Relaxed surfaces of BiSb3O4Br4 (Amm2)

Miller indices refer to the conventional cell with roughly a = 3.9 Å, b = 7.7 Å, c = 18.6 Å. A slab's termination, or an adsorbate's site, needn't be the most stable one. Unless it was free, the lattice is the bulk crystal's, which may come from another functional.

A (001) slab (2 Bi, 8 Br, 8 O and 6 Sb atoms), relaxed in r2SCAN+rVV10 with the first 8 atoms held:
24
Lattice="3.83 0 0 0 7.6678 0 0 0 28.4354" pbc="T T F"
Sb 0 3.834 11.102
Bi 0 0 11.413
Br 1.915 1.842 12.842
Br 1.915 5.826 12.842
Br 0 0 15.611
Br 0 3.834 15.594
Sb 1.915 1.958 17.175
Sb 1.915 5.71 17.175
Br 0 0 7.249
Br 0 3.834 7.253
Sb 1.915 1.876 8.813
Sb 1.915 5.791 8.813
O 1.915 0 9.99
O 0 1.994 10.009
O 1.915 3.834 10.039
O 0 5.674 10.009
O 1.915 3.834 18.347
O 1.915 0 18.405
O 0 1.837 18.371
O 0 5.83 18.371
Sb 0 0 19.469
Bi 0 3.834 19.765
Br 1.915 2.006 21.238
Br 1.915 5.662 21.238

A (001) slab (3 Bi, 12 Br, 12 O and 9 Sb atoms), relaxed in r2SCAN+rVV10 with the first 12 atoms held:
36
Lattice="3.83 0 0 0 7.6678 0 0 0 36.7992" pbc="T T F"
Br 0 0 15.611
Br 0 3.834 15.594
Sb 1.915 1.958 17.175
Sb 1.915 5.71 17.175
O 1.915 3.834 18.341
O 1.915 0 18.394
O 0 1.837 18.361
O 0 5.831 18.361
Sb 0 0 19.466
Bi 0 3.834 19.777
Br 1.915 1.992 21.205
Br 1.915 5.676 21.205
Br 0 0 7.305
Br 0 3.834 7.303
Sb 1.915 1.883 8.866
Sb 1.915 5.785 8.866
O 1.915 0 10.042
O 0 1.996 10.062
O 1.915 3.834 10.094
O 0 5.672 10.062
Sb 0 3.834 11.166
Bi 0 0 11.453
Br 1.915 1.846 12.906
Br 1.915 5.822 12.906
Br 0 0 23.886
Br 0 3.834 23.909
Sb 1.915 1.878 25.442
Sb 1.915 5.79 25.442
O 1.915 0 26.613
O 0 1.997 26.639
O 0 5.67 26.639
O 1.915 3.834 26.675
Sb 0 3.834 27.739
Bi 0 0 28.032
Br 1.915 1.827 29.507
Br 1.915 5.841 29.507
